Relaxed structures: Ia-3 La2O3(110) on Amm2 BaTiO3(010)

1 cell of La2O3(110) on 4 of BaTiO3(010), with [1-1-1] along [20-1]; the film is strained by +0.3% and −0.9% in the plane and +0.4% along its normal. The learned potential PET-MAD placed the film on the substrate, for up to three pairs of terminations. DFT then relaxed up to 6 Å on each side of the interface, with the rest of the substrate held and the rest of the film rigid, and the same atoms of each slab alone.

The strained slab of Ia-3 La2O3(110) alone (40 La and 60 O atoms), relaxed in r2SCAN+rVV10:
100
Lattice="7.9432 5.6833 0 -7.9432 5.6833 0 0 0 32" pbc="T T F"
La -3.542 2.678 6.838
O 2.146 4.354 6.881
O -1.991 9.343 6.922
O -1.599 1.404 7.003
La 0.141 3.027 7.045
La 0.144 8.669 7.066
O 2.33 9.411 7.14
La 3.806 2.747 7.247
O -2.057 4.248 7.235
O 1.765 1.485 7.346
La 5.907 5.496 8.615
O 0.182 6.979 8.584
O 3.969 7.111 8.712
La -5.752 5.491 8.863
La 2.116 5.519 8.921
O -3.677 6.711 8.873
O 0.038 9.97 8.96
O 0.282 3.938 9.194
O 4.003 4.038 9.21
La -1.657 5.513 9.196
O 6.205 6.61 10.783
O -6.015 7.052 10.809
La 0.38 8.354 10.752
O -5.509 4.019 10.895
O -2.155 4.034 11.043
La -3.844 8.023 10.963
La 4.127 8.002 10.964
O 2.017 6.669 11.109
O -1.628 7.088 11.129
La -0.073 2.631 11.184
O 4.176 4.038 12.661
La -6.019 5.485 12.73
O -0.014 9.586 12.745
O 0.288 4.322 12.882
La -1.838 5.498 12.965
La 6.105 5.495 12.963
O -3.97 6.666 13.05
La 2.344 5.502 13.201
O 4.281 7.087 13.18
O 0.085 1.266 13.266
La -3.615 8.334 14.74
O -2.049 3.926 14.814
O -5.715 4.335 14.831
O -1.539 6.959 14.899
La 0.138 2.962 14.975
La 0.144 8.666 14.974
O 2.339 3.919 15.132
O 6.011 4.34 15.121
O 1.829 6.953 15.053
La 3.907 8.335 15.211
O 0.206 1.267 16.683
La -2.046 5.513 16.752
O -3.984 7.089 16.77
O 4.261 6.663 16.904
La -5.809 5.494 16.985
La 2.135 5.486 16.987
O 0.001 4.323 17.072
La 6.315 5.478 17.222
O 0.312 9.587 17.201
O -3.882 4.039 17.286
La 0.36 2.649 18.762
O 1.924 7.062 18.835
O 2.434 4.032 18.922
O -1.744 6.656 18.852
La -3.823 8.007 19
La 4.122 8.024 18.994
O -5.909 6.648 19.143
O -2.137 9.719 19.075
O -1.629 1.383 19.155
La -0.061 8.341 19.23
O -3.786 4.047 20.684
O -0.016 3.907 20.764
La 1.913 5.479 20.765
O 0.297 10.005 20.938
La -1.83 5.501 20.983
La 6.098 5.477 20.983
O 3.972 6.646 21.056
La -5.589 5.496 21.195
O -3.666 7.082 21.225
O 0.086 6.97 21.288
La -3.619 2.604 22.765
O 2.238 4.275 22.84
O -1.566 1.256 22.884
O -2.054 9.621 22.883
La 0.153 2.916 22.982
O -1.897 4.322 23.123
La 0.128 8.64 23.081
O -6.081 6.884 23.172
O 2.349 9.636 23.207
La -3.974 8.249 23.375
O 0.082 6.807 24.535
O 3.88 6.985 24.608
La 5.809 5.472 24.702
La -5.813 5.437 24.894
La 2.154 5.405 24.871
O -3.658 6.373 24.885
O 0.042 10.32 24.965
O 0.248 3.902 25.09
La -1.536 5.387 25.105
O 4.036 4.091 25.152

The interface (28 Ba, 40 La, 144 O and 28 Ti atoms), relaxed in r2SCAN+rVV10:
240
Lattice="7.9432 5.6833 0 -7.9432 5.6833 0 0 0 51.84" pbc="T T F"
O -5.96 7.101 6.518
O -1.988 7.101 6.518
O 1.984 7.101 6.518
O 5.955 7.101 6.518
Ba 0.003 0.006 7.578
Ba -3.968 5.689 7.578
Ba 0.003 5.689 7.578
Ba 3.975 5.689 7.578
O -3.977 3.015 7.675
O -0.005 3.015 7.675
O 3.967 3.015 7.675
O -0.005 8.698 7.675
Ti -1.976 2.628 7.761
Ti 1.995 2.628 7.761
Ti -1.976 8.311 7.761
Ti 1.995 8.311 7.761
O -5.961 4.432 9.062
O -1.989 4.432 9.062
O 1.982 4.432 9.062
O 5.954 4.432 9.062
O -1.985 1.513 9.181
O 1.986 1.513 9.181
O -1.985 7.196 9.181
O 1.986 7.196 9.181
O -0.003 0.065 10.511
Ti -5.951 5.599 10.507
Ti -1.98 5.599 10.507
Ti 1.992 5.599 10.507
Ti 5.964 5.599 10.507
O -3.975 5.748 10.511
O -0.003 5.748 10.511
O 3.968 5.748 10.511
Ba -3.969 2.854 10.561
Ba 0.003 2.854 10.561
Ba 3.975 2.854 10.561
Ba 0.003 8.537 10.561
O -5.957 4.355 11.925
O -1.986 4.354 11.925
O 1.986 4.354 11.925
O 5.957 4.354 11.925
O -1.986 1.513 11.971
O 1.986 1.513 11.971
O -1.986 7.196 11.971
O 1.986 7.196 11.971
Ba 0 0.008 13.365
Ti -1.986 2.783 13.365
Ti 1.986 2.783 13.365
O -3.972 2.919 13.365
O 0 2.919 13.365
O 3.972 2.919 13.365
Ba -3.972 5.691 13.365
Ba 0 5.691 13.365
Ba 3.972 5.691 13.365
Ti -1.986 8.466 13.365
Ti 1.986 8.466 13.365
O 0 8.603 13.365
O -1.986 1.513 14.759
O 1.986 1.513 14.759
O -5.957 4.355 14.805
O -1.986 4.354 14.805
O 1.986 4.354 14.805
O 5.957 4.354 14.805
O -1.986 7.196 14.759
O 1.986 7.196 14.759
O 0 0.078 16.199
Ba -3.972 2.849 16.199
Ba 0 2.849 16.199
Ba 3.972 2.849 16.199
Ti -5.957 5.625 16.199
Ti -1.986 5.625 16.199
Ti 1.986 5.625 16.199
Ti 5.957 5.625 16.199
O -3.972 5.761 16.199
O 0 5.761 16.199
O 3.972 5.761 16.199
Ba 0 8.532 16.199
O -1.986 1.513 17.639
O 1.986 1.513 17.639
O -5.957 4.355 17.593
O -1.986 4.354 17.593
O 1.986 4.354 17.593
O 5.957 4.354 17.593
O -1.986 7.196 17.639
O 1.986 7.196 17.639
Ba 0 0.008 19.033
Ti -1.986 2.783 19.033
Ti 1.986 2.783 19.033
O -3.972 2.919 19.033
O 0 2.919 19.033
O 3.972 2.919 19.033
Ba -3.972 5.691 19.033
Ba 0 5.691 19.033
Ba 3.972 5.691 19.033
Ti -1.986 8.466 19.033
Ti 1.986 8.466 19.033
O 0 8.603 19.033
O -1.985 1.512 20.405
O 1.983 1.523 20.438
O -1.995 7.198 20.423
O 1.982 7.174 20.407
O -5.96 4.341 20.469
O 1.975 4.347 20.51
O -2.001 4.362 20.471
O 5.962 4.356 20.475
Ba -3.952 2.854 21.846
Ba -0.009 2.882 21.833
Ba 4.01 2.882 21.849
Ti -5.919 5.587 21.85
O 0.006 0.087 21.875
Ti -1.962 5.663 21.876
O -0.041 5.742 21.893
Ti 2.037 5.716 21.889
O 3.945 5.735 21.89
Ti 6.033 5.67 21.894
O -4.014 5.769 21.881
Ba -0.013 8.534 21.859
O -1.971 1.493 23.21
O -5.973 4.364 23.246
O -2.019 4.367 23.248
O 1.971 7.172 23.159
O 5.99 4.38 23.276
O -2.023 7.161 23.306
O 1.988 1.444 23.404
O 1.981 4.369 23.41
Ti 1.981 2.8 24.559
O -3.985 2.899 24.643
Ti -2.037 2.87 24.702
O 0.042 2.975 24.73
O 3.942 3.002 24.745
Ba -0.09 5.74 24.672
Ba 4.065 5.755 24.66
Ti 1.985 8.505 24.728
O -0.005 8.573 24.675
Ba -3.925 5.695 24.756
Ti -1.918 8.539 24.775
Ba -0.028 11.345 24.772
O 1.96 7.072 25.836
O -1.998 1.508 25.934
O -2.047 4.181 26.112
O -1.988 7.253 26.134
O 1.978 9.829 26.156
O -1.932 9.86 26.176
O 2.024 2.153 26.368
La -0.285 2.758 27.306
La -3.781 8.646 27.275
La 3.925 8.47 27.362
La 0.179 8.36 27.474
O 2.132 7.694 28.415
O -2.269 2.36 28.641
O 3.936 4.655 28.818
O 0.184 4.303 28.895
O 0.225 1.364 28.992
La -5.825 5.784 28.973
O -3.73 7.17 28.991
O 0.19 9.962 29.12
La -1.986 5.339 29.199
La 6.163 5.692 29.26
O -4.136 4.287 29.373
O -0.476 7.091 29.392
La 1.895 5.752 29.537
La 0.132 2.717 31.049
La 3.937 2.817 31.027
O -5.855 6.861 31.046
O -1.808 1.333 31.12
La 0.138 8.531 31.203
O -1.996 9.755 31.204
O -1.708 4.44 31.334
O 2.245 7.357 31.282
La -3.629 2.853 31.39
O 2.115 4.231 31.454
La 6.329 5.661 33.001
O -0.05 6.931 33.074
O -3.718 7.337 33.09
La -5.797 5.986 33.238
La 2.148 5.969 33.233
O 0.46 9.96 33.16
O -4.111 4.274 33.314
O 0.06 1.662 33.382
O 4.34 6.927 33.393
La -2.036 5.652 33.469
O 2.202 4.271 34.943
O 5.955 4.407 35.027
La -0.05 8.508 35.012
La -3.812 2.812 35.247
O -1.686 3.988 35.164
La -3.812 8.497 35.245
O 1.999 7.327 35.332
La 0.37 2.808 35.483
O -5.636 6.906 35.461
O -1.889 7.043 35.548
La 2.354 5.659 37.022
O -4.023 4.384 37.096
O 0.254 9.658 37.113
O 4.43 7.034 37.18
O -0.145 1.357 37.335
La -1.836 5.347 37.257
La 6.113 5.326 37.255
O 4.037 3.969 37.403
O 0.365 4.391 37.414
La -6.01 5.658 37.492
O -1.768 7.043 38.965
La 3.923 8.479 39.034
O 1.985 6.904 39.052
O 2.287 1.647 39.185
La 0.161 2.823 39.269
La 0.16 8.499 39.267
O -1.973 3.987 39.353
La -3.602 8.515 39.504
O -1.662 10.089 39.483
O -5.856 4.271 39.567
La -1.615 5.686 41.038
O -0.051 1.225 41.095
O 4.248 7.313 41.112
O 0.472 4.283 41.174
O 3.835 4.291 41.323
La -5.778 5.963 41.253
La 2.138 5.98 41.257
O -3.605 6.947 41.426
O 0.061 7.382 41.435
La 5.897 5.639 41.459
La -0.015 2.802 43.025
O -5.685 4.274 42.996
O -1.957 4.376 43.008
O 1.994 1.588 43.343
La -3.798 2.793 43.285
O -1.722 9.715 43.255
La -3.877 8.506 43.354
O 2.292 6.889 43.492
O -1.858 1.328 43.646
La 0.347 8.502 43.585
O -3.454 6.861 44.882
O 0.384 4.06 44.961
La -5.486 5.56 44.966
O 3.937 4.604 45.093
La -1.826 5.308 45.134
La 6.126 5.339 45.171
O -0.076 6.936 45.205
O -3.825 3.947 45.317
O 0.308 10.349 45.299
La 1.867 5.646 45.384

The strained slab of Ia-3 La2O3(110) alone (40 La and 60 O atoms), relaxed in r2SCAN+rVV10:
100
Lattice="7.9432 5.6833 0 -7.9432 5.6833 0 0 0 32" pbc="T T F"
O -5.675 4.203 6.801
La -0.122 2.905 6.881
O -1.901 4.399 6.858
O -1.688 9.338 7.039
O 1.992 1.926 7.147
La -3.799 2.893 7.101
La -3.789 8.537 7.104
La 0.489 8.518 7.271
O 2.408 7.017 7.371
O -1.733 1.509 7.45
La -5.602 5.721 8.607
O 0.244 3.982 8.85
O 3.941 4.354 8.78
O -3.517 7.089 8.828
La 6.156 5.324 8.898
La -1.801 5.372 8.985
O -3.88 4.019 9.134
O -0.084 7.047 9.102
O 0.404 10.054 9.091
La 1.958 5.695 9.218
O -1.745 1.336 10.694
O -5.932 6.894 10.766
La -4.018 8.482 10.783
O 2.322 7.335 10.931
La 0.176 2.792 10.995
La 0.192 8.516 11.004
O -1.951 9.666 11.055
La -3.561 2.827 11.225
O -1.637 4.402 11.216
O 2.13 4.254 11.305
La 6.351 5.658 12.768
O -0.028 6.928 12.842
O -3.696 7.334 12.858
O 0.482 9.958 12.928
La -5.775 5.983 13.006
La 2.171 5.967 13.001
O 0.083 1.659 13.15
O -4.088 4.271 13.082
La -2.013 5.65 13.237
O 4.362 6.924 13.161
O 2.224 4.269 14.711
O 5.978 4.405 14.795
La -0.028 8.505 14.78
O -1.664 3.985 14.932
La -3.79 2.809 15.015
La -3.79 8.495 15.013
O 2.021 7.325 15.1
O -5.614 6.903 15.229
La 0.393 2.806 15.251
O -1.867 7.041 15.316
La 2.376 5.656 16.79
O -4.001 4.381 16.864
O 4.452 7.031 16.948
O 0.276 9.656 16.881
La -1.814 5.345 17.025
La 6.136 5.324 17.023
O -0.123 1.354 17.103
O 4.059 3.967 17.171
O 0.388 4.388 17.182
La -5.988 5.655 17.26
O -1.745 7.04 18.733
O 2.007 6.902 18.82
La 3.945 8.477 18.802
La 0.183 2.821 19.037
O -5.634 7.328 18.953
La 0.182 8.496 19.035
O -1.951 3.985 19.122
O -5.834 4.268 19.335
La -3.58 8.512 19.272
O -1.64 10.086 19.251
La -1.592 5.683 20.806
O -0.029 1.222 20.863
O 0.494 4.28 20.942
O 4.27 7.31 20.88
La -5.756 5.961 21.021
La 2.16 5.978 21.025
O 3.857 4.288 21.091
La 5.92 5.636 21.227
O -3.583 6.945 21.194
O 0.083 7.379 21.203
La 0.008 2.8 22.793
O -5.663 4.272 22.765
O -1.934 4.373 22.776
O -1.7 9.713 23.023
O 2.016 1.585 23.111
La -3.776 2.79 23.053
La -3.855 8.503 23.122
O 2.314 6.887 23.26
O -1.835 1.325 23.414
La 0.37 8.499 23.353
O -3.432 6.858 24.65
O 0.406 4.058 24.729
La -5.464 5.558 24.734
O 3.959 4.601 24.861
La -1.804 5.306 24.902
La 6.148 5.337 24.939
O -0.054 6.933 24.973
O -3.803 3.945 25.085
O 0.33 10.347 25.067
La 1.889 5.643 25.152
